Relaxed surfaces of CdZn4Se5 (R3m)

Miller indices refer to the conventional cell with roughly a = 4.1 Å, c = 49.5 Å. A slab's termination, or an adsorbate's site, needn't be the most stable one. Unless it was free, the lattice is the bulk crystal's, which may come from another functional.

A (11-20) slab (6 Cd, 30 Se and 24 Zn atoms), relaxed in r2SCAN+rVV10:
60
Lattice="6.9999 0 0 2.3333 16.6416 0 0 0 24.4834" pbc="T T F"
Se 4.723 15.5 6.633
Se 6.989 2.667 7.06
Se 4.662 5.865 7.116
Se 2.346 9.101 7.109
Se 7.022 12.327 7.083
Cd 0.294 0.128 7.421
Zn 4.926 13.339 7.636
Zn 4.903 3.591 7.762
Zn 2.592 6.835 7.782
Zn 7.271 10.066 7.769
Cd 5.734 16.502 8.834
Zn 1.064 3.33 9.132
Zn 3.437 9.864 9.139
Zn 8.107 13.084 9.116
Se 8.135 15.531 9.127
Zn 5.747 6.595 9.162
Se 3.455 12.32 9.245
Se 3.387 2.493 9.257
Se 1.072 5.785 9.302
Se 5.758 9.043 9.312
Se 4.647 15.546 11.069
Se 6.902 2.55 11.196
Se 4.58 5.787 11.205
Se 2.285 9.064 11.202
Se 6.978 12.33 11.209
Zn 4.563 3.328 11.288
Zn 2.257 6.606 11.305
Zn 6.959 9.875 11.306
Zn 4.635 13.111 11.27
Cd 9.238 16.552 11.287
Zn 1.063 3.328 13.196
Zn 5.757 6.606 13.179
Zn 3.459 9.875 13.178
Zn 8.135 13.111 13.213
Cd 5.738 16.552 13.196
Se 3.402 2.55 13.288
Se 1.08 5.787 13.278
Se 5.785 9.064 13.282
Se 3.478 12.33 13.275
Se 8.147 15.546 13.415
Se 6.886 2.493 15.226
Se 4.572 5.785 15.181
Se 2.258 9.043 15.172
Se 6.955 12.32 15.238
Zn 2.247 6.595 15.321
Zn 6.937 9.864 15.345
Zn 4.564 3.33 15.351
Zn 4.607 13.084 15.367
Se 4.635 15.531 15.356
Cd 9.234 16.502 15.649
Zn 1.403 3.591 16.721
Zn 6.092 6.835 16.701
Zn 3.771 10.066 16.715
Zn 8.426 13.339 16.847
Cd 3.794 0.128 17.062
Se 3.489 2.667 17.423
Se 1.162 5.865 17.368
Se 5.846 9.101 17.375
Se 3.522 12.327 17.4
Se 8.223 15.5 17.85

A (0 1 -1 20) slab (6 Cd, 30 Se and 24 Zn atoms), relaxed in r2SCAN+rVV10 with the first 20 atoms held:
60
Lattice="4.0414 0 0 0 28.6595 0 0 0 24.8752" pbc="T T F"
Se 0 7.318 11.348
Zn 2.021 8.722 11.307
Se 0 12.984 11.255
Se 0 1.644 11.429
Zn 2.021 3.051 11.393
Cd 2.021 14.58 11.484
Se 0 24.63 11.51
Zn 2.021 26.037 11.474
Se 0 18.954 11.588
Zn 2.021 20.363 11.555
Zn 0 5.873 13.339
Se 2.021 10.134 13.287
Zn 0 0.202 13.425
Se 2.021 4.469 13.38
Cd 0 11.731 13.516
Se 2.021 21.78 13.542
Zn 0 23.187 13.506
Se 2.021 27.454 13.461
Se 2.021 16.104 13.621
Zn 0 17.513 13.587
Se 0 18.884 6.864
Se 0 7.174 7.237
Se 0 12.96 7.214
Se 0 1.498 7.314
Se 0 24.488 7.373
Cd 2.021 20.2 7.674
Zn 2.021 8.291 7.845
Zn 2.021 2.611 7.926
Zn 2.021 14.079 7.853
Zn 2.021 25.606 7.988
Zn 0 11.591 9.207
Cd 0 17.675 9.192
Zn 0 5.905 9.308
Se 2.021 10.172 9.328
Se 2.021 16.001 9.266
Zn 0 0.235 9.393
Se 2.021 4.49 9.414
Zn 0 23.268 9.476
Se 2.021 27.471 9.488
Se 2.021 21.871 9.627
Se 0 1.658 15.343
Se 0 7.202 15.399
Zn 2.021 3.055 15.463
Se 0 19.004 15.536
Se 0 24.679 15.457
Zn 2.021 26.098 15.539
Cd 2.021 8.861 15.594
Se 0 13.333 15.607
Zn 2.021 20.425 15.615
Zn 2.021 14.753 15.698
Zn 0 28.524 16.928
Zn 0 22.85 17
Cd 0 5.301 17.105
Zn 0 11.457 17.095
Zn 0 17.176 17.08
Se 2.021 21.751 17.648
Se 2.021 27.426 17.573
Se 2.021 3.899 17.745
Se 2.021 10.365 17.743
Se 2.021 16.077 17.73

A (11-23) slab (6 Cd, 30 Se and 24 Zn atoms), relaxed in r2SCAN+rVV10 with the first 23 atoms held:
60
Lattice="6.9999 0 0 -1.1666 16.7639 0 0 0 26.0994" pbc="T T F"
Cd 5.833 16.281 10.886
Se 0 2.123 11.202
Zn 4.667 2.908 11.297
Se 4.667 5.332 11.592
Zn 2.333 6.113 11.686
Se 2.333 8.536 11.981
Zn 0 9.319 12.076
Se 0 11.742 12.37
Zn 4.667 12.518 12.464
Se 4.667 14.932 12.757
Cd 2.333 16.038 12.892
Se 3.5 1.879 13.208
Zn 1.167 2.665 13.303
Se 1.167 5.088 13.597
Zn 5.833 5.87 13.692
Se 5.833 8.293 13.987
Zn 3.5 9.075 14.082
Se 3.5 11.498 14.376
Zn 1.167 12.274 14.47
Se 1.167 14.688 14.763
Cd 5.833 15.794 14.897
Se 0 1.636 15.214
Zn 4.667 2.421 15.309
Se -0.034 2.378 7.148
Se 4.727 5.905 7.51
Zn 5.114 3.566 7.798
Se 2.398 9.067 7.909
Zn 2.645 6.722 8.283
Se 0.09 12.28 8.304
Se 5.003 15.529 8.432
Zn 0.336 9.955 8.666
Zn 5.019 13.246 9.008
Zn 1.057 3.033 9.084
Cd 2.828 16.639 9.066
Se 3.462 2.394 9.229
Zn 5.831 6.322 9.606
Se 1.137 5.486 9.663
Se 5.799 8.746 10.049
Zn 3.479 9.571 10.007
Se 3.49 12.002 10.408
Zn 1.157 12.83 10.4
Se 1.243 15.261 10.654
Se 4.629 4.847 15.573
Zn 2.28 5.61 15.721
Se 2.298 8.061 15.957
Zn -0.044 8.832 16.118
Se 0.023 11.316 16.423
Zn 4.616 11.994 16.463
Se 4.433 14.466 16.744
Zn 1.523 2.522 16.84
Cd 2.047 15.702 17.057
Zn 6.167 5.677 17.187
Se 3.588 1.475 17.337
Zn 3.862 8.831 17.568
Se 1.253 4.691 17.736
Zn 1.646 12.06 18.047
Se 5.945 7.857 18.11
Cd -0.81 14.297 18.427
Se 3.709 11.023 18.509
Se 1.471 14.15 19.264
